Relaxed point defects in Mg2CuAlS4 (Pmn21)

Each is one defect in a periodic cell, named by the atoms that it adds and removes. Nearby atoms may have rearranged, and its site needn't be the most stable one. Unless it was free, the lattice is the bulk crystal's, which may come from another functional.

One S vacancy (Al8Cu8Mg16S31, charge +2), loosely relaxed in r2SCAN:
63
Lattice="7.7384 6.6992 -6.3291 7.7384 -6.6992 -6.3291 -7.7384 6.6992 -6.3291" pbc="T T T"
S 7.684 5.729 -16.664
Mg 5.789 4.394 -15.849
Mg 9.632 4.521 -15.766
Cu 4.024 7.795 -15.778
Mg 2.033 2.203 -13.697
S 7.776 1.048 -13.627
S 3.992 0.927 -13.486
S 3.896 7.664 -13.486
S 5.777 4.517 -13.405
S 1.962 4.576 -13.416
S 9.698 4.523 -13.337
S 1.976 11.237 -13.345
Mg 5.869 2.189 -12.654
Al 3.882 5.546 -12.71
Cu 7.726 5.609 -12.651
Mg 1.95 8.888 -12.666
Mg 9.692 2.175 -12.64
S 3.924 5.595 -10.456
S 3.814 -1.056 -10.387
S 11.658 -1.035 -10.365
S 7.694 -0.93 -10.36
S 0.001 5.758 -10.363
S -1.916 2.299 -10.297
S 7.746 5.718 -10.348
S -1.961 8.819 -10.267
S 9.722 2.141 -10.186
S 5.954 2.21 -10.213
S 1.864 8.879 -10.211
Al -0.062 7.868 -9.558
Mg 5.792 -2.154 -9.476
Mg 9.636 -2.055 -9.548
Al 7.817 1.141 -9.494
Mg 5.838 4.527 -9.455
Mg 9.667 4.494 -9.476
Cu -3.884 7.733 -9.47
Cu 3.802 7.719 -9.511
Mg -1.918 4.608 -9.42
Cu 4.453 0.81 -9.33
Al -0.74 0.803 -9.25
Mg 1.988 5.43 -9.116
S 7.726 -5.7 -7.235
S 3.842 0.946 -7.173
S -0.051 1.08 -7.189
S 7.764 1.058 -7.248
S 3.842 7.606 -7.192
S 5.758 -2.153 -7.033
S -1.974 4.513 -6.989
S 5.765 4.512 -7.021
S 1.991 4.499 -6.923
Mg 5.784 -4.513 -6.441
Cu 7.72 -1.077 -6.35
Mg 5.799 2.155 -6.387
Al 3.857 -1.153 -6.317
Mg 1.955 2.151 -6.279
Al 3.907 5.549 -6.275
Al -3.87 5.552 -6.314
Cu -0.014 5.638 -6.336
Cu 7.734 5.558 -6.331
Mg -1.988 2.204 -6.218
S 3.855 -1.073 -4.067
S -1.952 2.175 -3.797
S 1.846 2.189 -3.757
Al -0.092 1.076 -3.158

One S vacancy (Al8Cu8Mg16S31, charge -2), relaxed in r2SCAN:
63
Lattice="7.7384 6.6992 -6.3291 7.7384 -6.6992 -6.3291 -7.7384 6.6992 -6.3291" pbc="T T T"
S 7.74 5.724 -16.657
Mg 5.809 4.476 -15.835
Mg 9.677 4.491 -15.833
Cu 3.835 7.694 -15.786
S 3.795 1.041 -13.478
S 11.689 1.038 -13.474
S 7.742 1.181 -13.47
S 3.858 7.704 -13.467
S 2.006 4.552 -13.417
S 5.753 4.576 -13.363
S 9.719 4.579 -13.361
S 2.001 11.253 -13.377
Al 3.855 5.605 -12.662
Cu 0.002 12.34 -12.658
Mg 5.763 2.221 -12.646
Mg 9.721 2.221 -12.647
Cu 7.734 5.631 -12.631
Mg 1.916 8.903 -12.609
Mg 1.837 2.273 -12.523
Cu -0.006 4.589 -11.988
S 3.886 -1.092 -10.469
S 11.594 -1.106 -10.462
S 3.764 5.626 -10.41
S 7.74 -0.945 -10.332
S 7.737 5.704 -10.309
S 5.831 2.176 -10.188
S 9.647 2.172 -10.188
S -1.845 8.837 -10.17
S 1.872 8.856 -10.17
S -1.959 2.096 -10.088
S 1.949 2.118 -10.086
Mg -1.517 4.638 -9.854
Mg 1.497 4.681 -9.841
Mg 5.818 -2.188 -9.527
Mg 9.657 -2.191 -9.519
Cu 3.893 1.009 -9.462
Al 0.001 1.132 -9.489
Al 7.738 1.157 -9.466
Mg 5.736 4.525 -9.493
Mg 9.739 4.523 -9.499
Cu -3.85 7.805 -9.495
Cu 3.865 7.801 -9.492
Al 0.025 7.492 -9.45
S 7.741 -5.622 -7.279
S 0 1.078 -7.219
S 7.742 1.112 -7.236
S -1.94 4.619 -7.198
S 1.942 4.62 -7.187
S 5.721 -2.148 -7.1
S 3.88 1.005 -7.14
S 5.742 4.549 -7.041
Mg -1.939 2.293 -6.423
Mg 1.94 2.293 -6.422
Al -3.824 5.613 -6.411
Al 3.828 5.61 -6.405
Al 3.88 -1.094 -6.336
Mg 5.826 2.196 -6.28
Cu 0 5.692 -6.334
Mg 5.908 -4.422 -6.194
S 3.975 -1.074 -4.082
S -1.879 2.168 -3.94
S 1.887 2.166 -3.939
Al 0.003 1.132 -3.211

One S vacancy (Al8Cu8Mg16S31, charge +1, atomic moments summing to 0.4 μB), relaxed in r2SCAN:
63
Lattice="7.7384 6.6992 -6.3291 7.7384 -6.6992 -6.3291 -7.7384 6.6992 -6.3291" pbc="T T T"
S 7.785 5.732 -16.715
Mg 5.845 4.528 -15.833
Mg 9.628 4.531 -15.77
Cu 4.032 7.783 -15.781
Al 6.685 7.26 -15.44
Mg 2.022 2.202 -13.695
S 7.778 1.051 -13.621
S 3.984 0.922 -13.479
S 3.866 7.685 -13.464
S 5.776 4.492 -13.366
S 1.966 4.579 -13.409
S 1.996 11.229 -13.377
S 9.707 4.529 -13.332
Al 3.894 5.562 -12.72
Cu 7.715 5.651 -12.669
Mg 5.862 2.178 -12.641
Mg 9.7 2.181 -12.643
Mg 1.941 8.9 -12.643
S 3.922 5.586 -10.461
S 3.836 -1.077 -10.393
S 11.618 -1.056 -10.404
S 7.693 -0.931 -10.356
S -0.029 5.795 -10.362
S -1.875 2.293 -10.3
S 7.754 5.708 -10.348
S 9.708 2.134 -10.193
S 5.935 2.198 -10.203
S -1.966 8.9 -10.234
S 1.863 8.871 -10.191
Al -0.087 7.9 -9.55
Mg 5.799 -2.173 -9.483
Mg 9.634 -2.062 -9.542
Al 7.809 1.146 -9.494
Mg 5.84 4.524 -9.467
Mg 9.686 4.486 -9.5
Cu -3.86 7.748 -9.469
Cu 3.816 7.713 -9.517
Mg -1.912 4.547 -9.443
Cu 4.443 0.789 -9.316
Mg 1.973 5.476 -9.134
S 7.719 -5.701 -7.252
S 3.867 0.953 -7.154
S 0.002 1.114 -7.184
S 7.758 1.07 -7.246
S 3.851 7.617 -7.2
S 5.763 -2.161 -7.042
S -1.965 4.511 -7
S 1.989 4.507 -6.963
S 5.76 4.516 -7.04
Mg 5.799 -4.519 -6.383
Mg 5.807 2.178 -6.356
Al 3.869 -1.152 -6.319
Cu 7.718 -1.071 -6.35
Mg -1.947 2.179 -6.255
Mg 1.958 2.161 -6.285
Al -3.861 5.538 -6.322
Cu -0.011 5.633 -6.336
Al 3.896 5.55 -6.296
Cu 7.749 5.552 -6.344
S 3.874 -1.057 -4.068
S -1.946 2.168 -3.824
S 1.852 2.188 -3.75
Al -0.091 1.069 -3.169

One S vacancy (Al8Cu8Mg16S31, charge -1, atomic moments summing to 0.4 μB), loosely relaxed in r2SCAN:
63
Lattice="7.7384 6.6992 -6.3291 7.7384 -6.6992 -6.3291 -7.7384 6.6992 -6.3291" pbc="T T T"
S 7.739 5.724 -16.658
Mg 5.806 4.483 -15.842
Mg 9.674 4.485 -15.842
S 3.858 0.998 -13.498
S 11.621 0.997 -13.497
S 7.74 1.12 -13.549
S 3.874 7.68 -13.495
S 5.739 4.55 -13.369
S 9.739 4.551 -13.37
S 1.995 11.247 -13.37
S 1.935 4.555 -13.303
Cu 7.738 5.618 -12.652
Mg 1.926 8.887 -12.662
Cu 0.001 12.341 -12.656
Mg 1.931 2.192 -12.602
Mg 5.799 2.198 -12.649
Mg 9.681 2.199 -12.648
Al 3.855 5.592 -12.645
Cu -0.002 5.052 -11.915
S 3.894 -1.095 -10.446
S 11.585 -1.098 -10.445
S 3.8 5.631 -10.395
S 7.74 -0.954 -10.332
S 7.739 5.724 -10.324
S -1.909 2.152 -10.161
S 1.909 2.155 -10.16
S 5.841 2.173 -10.189
S 9.637 2.171 -10.188
S -1.871 8.84 -10.217
S 1.879 8.843 -10.216
Mg -1.597 4.653 -9.772
Mg 1.595 4.659 -9.771
Mg 5.833 -2.17 -9.452
Mg 9.646 -2.171 -9.451
Cu 3.871 1.038 -9.492
Cu 11.606 1.035 -9.492
Al 0.001 1.129 -9.499
Al 7.739 1.14 -9.463
Mg 5.766 4.524 -9.492
Mg 9.711 4.523 -9.494
Al 0.005 7.612 -9.537
Cu 3.871 7.799 -9.505
S 7.74 -5.61 -7.26
S 3.866 0.979 -7.166
S 7.74 1.047 -7.224
S 0.001 1.07 -7.233
S -1.938 4.586 -7.186
S 1.939 4.586 -7.184
S 5.803 -2.145 -6.975
S 5.746 4.547 -7.04
Mg -1.937 2.262 -6.39
Mg 1.939 2.262 -6.39
Al -3.819 5.58 -6.393
Al 3.821 5.578 -6.392
Mg 5.81 -4.508 -6.274
Al 3.885 -1.107 -6.315
Mg 5.815 2.186 -6.333
Cu 0.001 5.66 -6.337
S 3.94 -1.068 -4.065
S -1.883 2.191 -3.906
S 1.887 2.19 -3.906
Al 0.002 1.14 -3.197
Cu 3.873 1.1 -3.176

One S vacancy (Al8Cu8Mg16S31, charge -3, atomic moments summing to 0.3 μB), loosely relaxed in r2SCAN:
63
Lattice="7.7384 6.6992 -6.3291 7.7384 -6.6992 -6.3291 -7.7384 6.6992 -6.3291" pbc="T T T"
S 7.742 5.826 -16.623
Mg 5.841 4.522 -15.823
Mg 9.645 4.533 -15.821
S 3.762 1.059 -13.477
S 11.718 1.058 -13.474
S 7.741 1.161 -13.54
S 2.031 4.585 -13.46
S 3.86 7.707 -13.448
S 1.978 11.26 -13.383
S 5.756 4.572 -13.348
S 9.719 4.575 -13.346
Mg 5.766 2.197 -12.682
Mg 9.716 2.199 -12.682
Al 3.854 5.603 -12.644
Cu 7.735 5.626 -12.632
Mg 1.92 8.915 -12.604
Cu 0.001 12.343 -12.628
Mg 1.784 2.332 -12.519
Cu -0.006 4.54 -11.988
S 3.879 -1.107 -10.45
S 11.601 -1.122 -10.447
S 3.704 5.594 -10.388
S 7.74 -0.94 -10.345
S 7.739 5.691 -10.309
S 5.843 2.178 -10.213
S 9.637 2.174 -10.214
S -1.86 8.881 -10.174
S 1.881 8.895 -10.174
S -2.054 2.04 -10.127
S 2.046 2.053 -10.122
Mg -1.424 4.486 -9.743
Mg 1.411 4.513 -9.74
Al 0.019 7.456 -9.562
Mg 5.816 -2.194 -9.547
Mg 9.66 -2.199 -9.541
Al 7.739 1.163 -9.475
Al -0.002 1.312 -9.474
Mg 5.715 4.531 -9.509
Mg 9.763 4.529 -9.511
Cu -3.842 7.782 -9.498
Cu 3.853 7.782 -9.496
Cu 3.964 0.974 -9.434
Cu 11.507 0.959 -9.434
S 7.741 -5.637 -7.297
S 0.001 1.075 -7.207
S 7.741 1.142 -7.25
S -1.983 4.637 -7.155
S 1.982 4.639 -7.154
S 5.702 -2.115 -7.138
S 3.878 1.01 -7.118
S 5.762 4.558 -7.052
Mg -1.928 2.309 -6.435
Mg 1.928 2.312 -6.435
Al -3.862 5.633 -6.391
Al 3.864 5.63 -6.39
Cu 0 5.692 -6.36
Al 3.884 -1.095 -6.316
Mg 5.823 2.212 -6.275
Mg 5.959 -4.365 -6.192
S 4.038 -1.108 -4.059
S -1.877 2.158 -3.95
S 1.883 2.154 -3.948
Al 0.002 1.12 -3.219

One Mg vacancy (Al8Cu8Mg15S32, charge -2), relaxed in r2SCAN:
63
Lattice="7.7384 6.6992 -6.3291 7.7384 -6.6992 -6.3291 -7.7384 6.6992 -6.3291" pbc="T T T"
S 7.723 5.73 -16.667
Mg 9.666 4.539 -15.854
Mg 5.805 4.527 -15.807
Cu 3.884 7.768 -15.817
S 7.71 1.102 -13.553
S 3.771 0.972 -13.49
S 11.63 0.992 -13.468
S 3.885 7.677 -13.491
S 5.745 4.53 -13.36
S 9.725 4.537 -13.388
S 1.977 4.515 -13.334
S 1.985 11.203 -13.349
Mg 5.655 2.152 -12.686
Mg 9.681 2.196 -12.66
Cu 0.069 5.629 -12.672
Al 3.806 5.55 -12.689
Cu 7.726 5.605 -12.652
Mg 1.954 8.869 -12.652
S 3.897 -1.086 -10.415
S 11.584 -1.082 -10.412
S 3.872 5.658 -10.411
S 7.771 -0.973 -10.324
S 7.738 5.721 -10.334
S -0.006 5.754 -10.327
S -1.883 2.158 -10.212
S 1.895 2.151 -10.186
S 5.842 2.156 -10.209
S 9.63 2.172 -10.203
S -1.903 8.872 -10.201
S 1.882 8.867 -10.188
Mg 1.93 4.452 -9.576
Mg 5.834 -2.191 -9.491
Cu 3.813 1.072 -9.498
Al 7.733 1.129 -9.509
Al 0.055 1.155 -9.517
Mg -1.916 4.5 -9.495
Mg 5.801 4.512 -9.508
Mg 9.657 4.525 -9.462
Al -0.017 7.835 -9.482
Cu 3.881 7.786 -9.468
Mg 9.674 -2.246 -9.394
Cu -3.891 7.752 -9.434
S 7.848 -5.601 -7.253
S -0.023 1.043 -7.242
S 3.879 0.954 -7.16
S 7.728 1.094 -7.249
S 1.972 4.568 -7.081
S 5.776 -2.164 -7.037
S -1.974 4.531 -7.041
S 5.748 4.537 -7.044
Mg 5.931 -4.548 -6.359
Mg 1.926 2.201 -6.399
Al -3.872 5.639 -6.368
Cu 7.744 5.695 -6.358
Al 3.885 -1.141 -6.336
Mg -1.934 2.191 -6.315
Mg 5.784 2.196 -6.322
Cu -0.003 5.637 -6.325
Al 3.858 5.58 -6.343
S 3.869 -1.089 -4.082
S -1.878 2.164 -3.87
S 1.885 2.157 -3.949
Al 0.025 1.12 -3.112

One Mg vacancy (Al8Cu8Mg15S32, charge -1, atomic moments summing to 0.8 μB), relaxed in r2SCAN:
63
Lattice="7.7384 6.6992 -6.3291 7.7384 -6.6992 -6.3291 -7.7384 6.6992 -6.3291" pbc="T T T"
S 7.727 5.727 -16.663
Mg 5.802 4.531 -15.801
Mg 9.666 4.528 -15.845
Cu 3.887 7.768 -15.818
S 3.791 0.963 -13.516
S 11.639 0.997 -13.474
S 7.708 1.095 -13.547
S 3.881 7.671 -13.494
S 5.743 4.527 -13.356
S 9.721 4.536 -13.383
S 1.981 11.205 -13.353
S 1.963 4.523 -13.331
Mg 5.669 2.159 -12.675
Mg 9.684 2.19 -12.661
Cu 0.069 5.633 -12.679
Al 3.812 5.552 -12.679
Cu 7.723 5.605 -12.657
Mg 1.961 8.866 -12.646
S 3.887 -1.081 -10.418
S 11.588 -1.079 -10.41
S 3.868 5.661 -10.408
S 7.767 -0.982 -10.325
S 7.741 5.719 -10.338
S -0.009 5.75 -10.326
S 1.903 2.145 -10.176
S -1.882 2.159 -10.215
S 5.85 2.155 -10.201
S 9.635 2.166 -10.204
S -1.903 8.873 -10.195
S 1.881 8.862 -10.187
Mg 1.932 4.458 -9.566
Mg 5.829 -2.191 -9.495
Cu 3.815 1.081 -9.491
Al 7.744 1.118 -9.514
Al 0.047 1.151 -9.514
Mg -1.916 4.496 -9.489
Mg 5.801 4.517 -9.515
Mg 9.656 4.512 -9.471
Al -0.014 7.831 -9.473
Cu 3.88 7.79 -9.47
Mg 9.675 -2.233 -9.404
Cu -3.907 7.766 -9.447
S 7.847 -5.616 -7.258
S -0.024 1.044 -7.243
S 3.879 0.963 -7.157
S 7.734 1.086 -7.247
S 1.977 4.57 -7.079
S 5.771 -2.16 -7.037
S -1.974 4.53 -7.038
S 5.756 4.552 -7.045
Mg 5.926 -4.541 -6.356
Mg 1.919 2.208 -6.405
Al -3.872 5.624 -6.367
Cu 7.735 5.7 -6.365
Al 3.875 -1.14 -6.336
Mg -1.94 2.187 -6.314
Mg 5.791 2.204 -6.32
Cu 0 5.631 -6.327
Al 3.857 5.592 -6.339
S 3.868 -1.085 -4.078
S 1.883 2.162 -3.95
S -1.878 2.164 -3.866
Al 0.02 1.113 -3.128

One Al vacancy (Al7Cu8Mg16S32, charge -3), relaxed in r2SCAN:
63
Lattice="7.7384 6.6992 -6.3291 7.7384 -6.6992 -6.3291 -7.7384 6.6992 -6.3291" pbc="T T T"
S 7.74 5.723 -16.721
Mg 5.914 4.62 -15.843
Mg 9.566 4.619 -15.844
S 7.741 1.089 -13.564
S 3.851 0.958 -13.502
S 11.629 0.957 -13.502
S 3.839 7.661 -13.487
S 1.967 4.522 -13.378
S 5.744 4.523 -13.354
S 9.74 4.523 -13.354
S 2.015 11.21 -13.405
Mg 5.763 2.188 -12.663
Mg 9.718 2.188 -12.663
Al 3.857 5.569 -12.668
Cu 0.002 5.627 -12.635
Cu 7.751 5.714 -12.613
Mg 1.956 8.896 -12.62
Cu 0.002 12.262 -12.621
Mg 1.923 2.159 -12.528
S 3.884 -1.083 -10.41
S 11.596 -1.083 -10.41
S 3.868 5.684 -10.413
S 7.741 -0.976 -10.309
S 0.003 5.748 -10.309
S 7.741 5.699 -10.283
S -2.042 2.226 -10.205
S 2.047 2.226 -10.207
S 5.875 2.154 -10.212
S 9.605 2.152 -10.212
S -1.896 8.892 -10.17
S 1.899 8.89 -10.169
Mg 5.801 -2.211 -9.495
Mg 9.679 -2.212 -9.495
Cu 3.875 1.106 -9.502
Al 7.74 1.13 -9.497
Cu 11.604 1.107 -9.502
Mg -1.944 4.443 -9.527
Mg 1.949 4.442 -9.527
Mg 5.779 4.5 -9.519
Mg 9.702 4.499 -9.518
Al 0.001 7.844 -9.5
Cu 3.884 7.81 -9.487
S 7.74 -5.637 -7.264
S 0.003 1.037 -7.245
S 3.903 0.962 -7.158
S 7.741 1.088 -7.232
S 5.729 4.511 -7.077
S 5.776 -2.179 -7.049
S -1.969 4.545 -7.037
S 1.972 4.548 -7.037
Mg -1.854 2.128 -6.416
Mg 1.859 2.13 -6.417
Al 3.888 -1.13 -6.339
Mg 5.787 2.197 -6.291
Al -3.856 5.562 -6.334
Cu 0.001 5.629 -6.318
Al 3.861 5.561 -6.334
Mg 5.819 -4.541 -6.198
S 3.873 -1.017 -4.084
S -1.885 2.168 -3.905
S 1.889 2.167 -3.906
Al 0.002 1.127 -3.182
Cu 3.857 1.11 -3.158

One Al vacancy (Al7Cu8Mg16S32, charge -2, atomic moments summing to 0.8 μB), relaxed in r2SCAN:
63
Lattice="7.7384 6.6992 -6.3291 7.7384 -6.6992 -6.3291 -7.7384 6.6992 -6.3291" pbc="T T T"
S 7.739 5.715 -16.74
Mg 5.903 4.607 -15.833
Mg 9.576 4.607 -15.834
S 7.741 1.08 -13.554
S 3.85 0.955 -13.502
S 11.63 0.955 -13.503
S 3.837 7.656 -13.49
S 1.966 4.522 -13.383
S 9.735 4.528 -13.35
S 2.012 11.216 -13.389
S 5.748 4.528 -13.349
Mg 5.765 2.185 -12.673
Mg 9.716 2.185 -12.672
Al 3.852 5.562 -12.664
Mg 1.931 2.17 -12.551
Cu 0.002 5.622 -12.638
Cu 7.747 5.731 -12.586
Mg 1.955 8.892 -12.61
Cu 0.003 12.289 -12.639
S 3.885 -1.081 -10.399
S 11.595 -1.08 -10.4
S 3.866 5.679 -10.41
S 7.741 -0.977 -10.314
S 7.741 5.698 -10.274
S 0.003 5.753 -10.315
S -2.044 2.226 -10.21
S 2.047 2.227 -10.207
S 5.874 2.155 -10.211
S 9.606 2.154 -10.21
S -1.894 8.891 -10.166
S 1.897 8.89 -10.165
Mg 5.81 -2.223 -9.501
Mg 9.672 -2.223 -9.5
Cu 3.874 1.127 -9.515
Al 7.74 1.114 -9.479
Cu 11.606 1.127 -9.514
Mg -1.933 4.463 -9.519
Mg 1.939 4.464 -9.518
Mg 5.773 4.506 -9.506
Mg 9.708 4.505 -9.507
Al 0.001 7.843 -9.489
Cu 3.884 7.809 -9.491
S 7.74 -5.62 -7.27
S 0.004 1.012 -7.265
S 3.905 0.955 -7.161
S 7.741 1.085 -7.22
S 5.776 -2.178 -7.055
S 5.732 4.516 -7.058
S -1.971 4.538 -7.038
S 1.974 4.54 -7.037
Mg -1.86 2.126 -6.427
Mg 1.866 2.127 -6.425
Al 3.891 -1.138 -6.333
Mg 5.788 2.191 -6.282
Al -3.848 5.565 -6.326
Cu 0 5.62 -6.318
Al 3.853 5.565 -6.327
Mg 5.811 -4.529 -6.224
S 3.877 -1.021 -4.079
S -1.884 2.157 -3.921
S 1.889 2.157 -3.921
Al 0.002 1.134 -3.191
Cu 3.858 1.11 -3.161

One interstitial S atom (Al8Cu8Mg16S33, charge -2), loosely relaxed in r2SCAN:
65
Lattice="7.7384 6.6992 -6.3291 7.7384 -6.6992 -6.3291 -7.7384 6.6992 -6.3291" pbc="T T T"
S 7.745 5.307 -16.259
Mg 5.663 4.397 -15.667
Mg 9.83 4.398 -15.673
S 7.754 1.145 -13.505
S 3.818 7.628 -13.517
S 3.757 0.992 -13.438
S 11.749 0.992 -13.436
S 2.007 11.162 -13.288
S 5.766 4.514 -13.227
S 9.731 4.516 -13.231
S 2.067 4.602 -13.226
Mg 1.776 2.226 -12.592
Mg 5.732 2.158 -12.597
Mg 9.775 2.162 -12.596
Cu 0.016 5.639 -12.622
Al 3.927 5.613 -12.552
Cu 7.747 5.697 -12.583
Mg 1.974 8.841 -12.567
Cu -0.009 11.805 -12.264
S 0.022 0.684 -12.154
S 4 -1.177 -10.335
S 11.496 -1.177 -10.332
S 7.747 -0.973 -10.3
S 3.937 5.649 -10.305
S 0.011 5.753 -10.294
S 5.886 2.171 -10.156
S 9.615 2.171 -10.154
S 7.751 5.798 -10.241
S -1.926 8.781 -10.122
S 1.946 8.78 -10.123
S -1.993 2.205 -10.023
S 2.022 2.211 -10.012
Al 0.014 0.962 -9.861
Cu 3.957 0.985 -9.503
Cu 11.547 0.987 -9.507
Al 7.75 1.092 -9.457
Mg -1.935 4.551 -9.501
Mg 1.957 4.558 -9.498
Mg 6.019 -2.474 -9.365
Mg 9.477 -2.475 -9.368
Mg 5.859 4.515 -9.416
Mg 9.641 4.515 -9.411
Al 0.01 7.833 -9.428
Cu 4.006 7.805 -9.443
S 7.752 -4.064 -8.218
S 0.013 0.985 -7.445
S 3.948 0.927 -7.186
S 7.753 1.087 -7.195
S -1.962 4.671 -7.074
S 1.98 4.674 -7.071
S 5.745 4.46 -6.962
S 5.699 -2.096 -6.894
Mg -1.934 2.23 -6.79
Mg 1.962 2.231 -6.795
Mg 6.001 -4.477 -6.27
Al -3.876 5.579 -6.261
Al 3.894 5.58 -6.259
Cu 0.008 5.693 -6.27
Al 3.835 -1.09 -6.224
Mg 5.793 2.139 -6.235
S -2.014 2.123 -4.351
S 2.034 2.12 -4.352
S 3.823 -1.053 -3.977
Al 0.01 1.353 -3.66
Cu 3.748 1.103 -3.117

One interstitial S atom (Al8Cu8Mg16S33, charge -1, atomic moments summing to 0.7 μB), loosely relaxed in r2SCAN:
65
Lattice="7.7384 6.6992 -6.3291 7.7384 -6.6992 -6.3291 -7.7384 6.6992 -6.3291" pbc="T T T"
S 7.749 5.443 -16.351
Mg 5.679 4.425 -15.696
Mg 9.819 4.425 -15.697
S 3.782 0.973 -13.451
S 7.751 1.114 -13.509
S 3.864 7.641 -13.519
S 11.717 0.973 -13.45
S 5.793 4.515 -13.26
S 9.709 4.516 -13.262
S 2.027 11.139 -13.298
S 2.079 4.606 -13.232
Mg 1.847 2.214 -12.592
Mg 5.75 2.157 -12.611
Mg 9.751 2.159 -12.61
Cu 0.013 5.631 -12.625
Al 3.95 5.613 -12.573
Cu 7.75 5.706 -12.609
Mg 1.986 8.803 -12.579
S 0.011 0.607 -12.265
Cu 0.011 11.8 -12.286
S 3.981 -1.152 -10.344
S 11.517 -1.153 -10.345
S 7.75 -1.004 -10.28
S 3.944 5.648 -10.324
S 0.012 5.753 -10.301
S 7.749 5.777 -10.252
S 5.884 2.155 -10.167
S 9.618 2.153 -10.166
S -1.982 2.221 -10.085
S 2.006 2.221 -10.085
S -1.909 8.808 -10.132
S 1.932 8.807 -10.132
Al 0.012 1.076 -9.826
Cu 3.937 1.008 -9.505
Cu 11.567 1.006 -9.507
Al 7.75 1.081 -9.461
Mg -1.937 4.567 -9.501
Mg 1.96 4.567 -9.499
Cu 3.973 7.796 -9.45
Mg 5.853 4.495 -9.429
Mg 9.645 4.494 -9.43
Al 0.011 7.827 -9.431
Mg 5.968 -2.417 -9.349
Mg 9.532 -2.418 -9.349
S 7.75 -4.174 -8.058
S 0.012 1.024 -7.439
S 3.897 0.941 -7.189
S 7.75 1.075 -7.2
S -1.952 4.642 -7.07
S 1.971 4.643 -7.068
S 5.734 4.438 -6.968
S 5.684 -2.093 -6.903
Mg -1.915 2.233 -6.665
Mg 1.939 2.234 -6.664
Mg 5.915 -4.486 -6.263
Al -3.854 5.57 -6.269
Al 3.875 5.569 -6.27
Cu 0.008 5.672 -6.255
Al 3.813 -1.087 -6.243
Mg 5.775 2.102 -6.25
S -1.987 2.136 -4.241
S 2.012 2.135 -4.24
S 3.816 -1.053 -3.993
Al 0.012 1.304 -3.563
Cu 3.789 1.094 -3.122

One interstitial Mg atom (Al8Cu8Mg17S32, charge +2), relaxed in r2SCAN:
65
Lattice="7.7384 6.6992 -6.3291 7.7384 -6.6992 -6.3291 -7.7384 6.6992 -6.3291" pbc="T T T"
S 7.767 5.687 -16.675
Mg 5.835 4.476 -15.893
Mg 9.692 4.491 -15.833
Cu 3.839 7.756 -15.731
S 11.586 0.915 -13.512
S 3.925 1.03 -13.492
S 7.791 1.024 -13.55
S 1.967 11.465 -13.47
S 5.963 4.447 -13.426
S 9.718 4.475 -13.383
S 3.805 7.592 -13.384
S 2.085 4.549 -13.327
Mg 1.953 9.211 -12.895
Al 4.118 5.397 -12.766
Mg 5.867 2.133 -12.591
Mg 1.953 2.154 -12.645
Mg 9.714 2.153 -12.593
Cu 7.835 5.642 -12.649
Mg 1.887 6.621 -11.724
S 3.836 5.564 -10.466
S 3.87 -1.089 -10.437
S 11.614 -1.065 -10.368
S 7.687 5.748 -10.352
S 1.865 8.766 -10.353
S 7.745 -0.98 -10.31
S 0.048 5.696 -10.29
S -1.918 2.104 -10.165
S 1.887 2.096 -10.204
S -1.912 8.82 -10.21
S 5.861 2.15 -10.134
S 9.638 2.18 -10.121
Mg 9.654 4.588 -9.587
Mg 5.805 -2.208 -9.533
Mg 9.672 -2.201 -9.491
Cu 3.869 1.031 -9.491
Al -0.005 1.071 -9.49
Al 7.754 1.099 -9.484
Mg -1.973 4.436 -9.491
Cu 3.888 7.725 -9.487
Cu -3.891 7.76 -9.473
Mg 1.964 4.344 -9.363
Mg 5.84 4.499 -9.432
Al -0.054 7.843 -9.444
S 7.722 -5.591 -7.238
S 3.868 0.939 -7.182
S -0.009 1.056 -7.238
S 7.808 1.052 -7.171
S 5.682 -2.25 -7.075
S -1.98 4.521 -7.051
S 1.971 4.485 -6.964
S 5.761 4.519 -7.001
Al 3.839 -1.146 -6.356
Al -3.828 5.639 -6.359
Mg 5.759 -4.583 -6.29
Mg 1.944 2.126 -6.28
Mg -1.937 2.178 -6.317
Mg 5.768 2.166 -6.323
Al 3.86 5.543 -6.296
Cu -0.008 5.58 -6.305
Cu 7.681 5.686 -6.317
Cu 7.291 -0.978 -6.227
S 3.904 -1.055 -4.106
S -1.925 2.144 -3.877
S 1.883 2.151 -3.834
Al -0.023 1.132 -3.161

One interstitial Mg atom (Al8Cu8Mg17S32, charge +1, atomic moments summing to 0.3 μB), relaxed in r2SCAN:
65
Lattice="7.7384 6.6992 -6.3291 7.7384 -6.6992 -6.3291 -7.7384 6.6992 -6.3291" pbc="T T T"
S 7.736 5.701 -16.649
Mg 5.831 4.447 -15.857
Mg 9.699 4.505 -15.859
Cu 3.836 7.745 -15.749
S 7.802 1.039 -13.55
S 11.582 0.914 -13.505
S 1.783 11.556 -13.532
S 3.904 0.893 -13.444
S 5.95 4.338 -13.393
S 9.724 4.517 -13.397
S 3.82 7.438 -13.426
S 2.008 4.473 -13.306
Al 4.087 5.291 -12.768
Mg 2.285 9.37 -12.819
Cu 7.791 5.656 -12.685
Mg 5.833 2.018 -12.559
Mg 1.954 2.066 -12.622
Mg 9.711 2.187 -12.623
Mg 1.939 6.718 -11.749
S 3.825 5.537 -10.466
S 3.863 -1.057 -10.44
S 11.61 -1.096 -10.36
S 7.667 5.754 -10.38
S 7.755 -0.969 -10.277
S 0.077 5.715 -10.341
S 1.88 8.783 -10.303
S -1.933 2.125 -10.176
S 1.861 2.092 -10.172
S 9.663 2.186 -10.161
S -1.915 8.801 -10.203
S 5.889 2.143 -10.101
Mg 5.781 -2.203 -9.552
Mg 9.632 4.589 -9.604
Mg 9.661 -2.231 -9.476
Cu 3.87 1.043 -9.475
Mg -1.937 4.471 -9.521
Cu 3.893 7.725 -9.491
Al -0.042 1.084 -9.45
Al 7.802 1.115 -9.44
Mg 1.939 4.362 -9.37
Mg 5.839 4.502 -9.433
Cu -3.888 7.74 -9.418
Al -0.042 7.835 -9.445
S 7.68 -5.546 -7.246
S 3.874 0.979 -7.159
S -0.125 1.102 -7.201
S 5.708 -2.199 -7.084
S 7.938 1.138 -7.142
S -1.86 4.609 -7.109
S 1.977 4.477 -6.964
S 5.739 4.512 -7.001
Al 3.855 -1.115 -6.361
Cu 7.524 -1.063 -6.388
Al -3.883 5.396 -6.375
Mg 5.734 -4.534 -6.301
Mg 1.894 2.115 -6.288
Mg 5.835 2.154 -6.322
Mg -2.146 2.301 -6.332
Al 3.854 5.535 -6.289
Cu 0.059 5.621 -6.278
Cu 7.573 5.756 -6.289
S 3.898 -1.061 -4.111
S -1.928 2.151 -3.888
S 1.886 2.127 -3.836
Al -0.039 1.133 -3.17
